Relaxed crystal structures

Na2MgGeO4 (Pmn21), relaxed in r2SCAN:
{"group": "Pmn2_1", "cell": {"a": 6.381, "b": 6.209, "c": 5.358}, "sites": [["Na", "4b", 0.2534, 0.1644, 0], ["Mg", "2a", 0, 0.6441, -0.0104], ["Ge", "2a", 0, 0.3426, 0.4853], ["O", "2a", 0, 0.3693, 0.1598], ["O", "2a", 0, 0.597, 0.6279], ["O", "4b", 0.2318, 0.1994, 0.5671]]}

Li2GeWN4 (Pmn21), relaxed in r2SCAN:
{"group": "Pmn2_1", "cell": {"a": 6.314, "b": 5.764, "c": 5.153}, "sites": [["Li", "4b", 0.2506, 0.1654, 0], ["W", "2a", 0, 0.6599, -0.0075], ["Ge", "2a", 0, 0.3286, 0.4925], ["N", "2a", 0, 0.3664, 0.1336], ["N", "2a", 0, 0.625, 0.6375], ["N", "4b", 0.2494, 0.1837, 0.5897]]}

Na2GeWN4 (Pmn21), relaxed in r2SCAN:
{"group": "Pmn2_1", "cell": {"a": 6.383, "b": 6.469, "c": 5.471}, "sites": [["Na", "4b", 0.2505, 0.164, 0], ["W", "2a", 0, 0.646, -0.0186], ["Ge", "2a", 0, 0.3425, 0.4824], ["N", "2a", 0, 0.4035, 0.1517], ["N", "2a", 0, 0.5873, 0.6542], ["N", "4b", 0.25, 0.2038, 0.5493]]}

Na2GeWN4 (Pc), relaxed in r2SCAN:
{"group": "Pn", "cell": {"a": 7.344, "b": 5.668, "c": 5.486, "beta": 90.03}, "sites": [["W", "2a", 0.13, 0.8116, 0], ["Ge", "2a", 0.3783, 0.3127, -0.0012], ["Na", "2a", 0.1274, 0.1844, 0.4827], ["Na", "2a", 0.3825, 0.6819, 0.483], ["N", "2a", 0.0816, 0.7822, 0.3296], ["N", "2a", 0.4276, 0.2836, 0.3273], ["N", "2a", 0.1816, 0.1263, 0.9236], ["N", "2a", 0.3323, 0.6246, 0.9281]]}
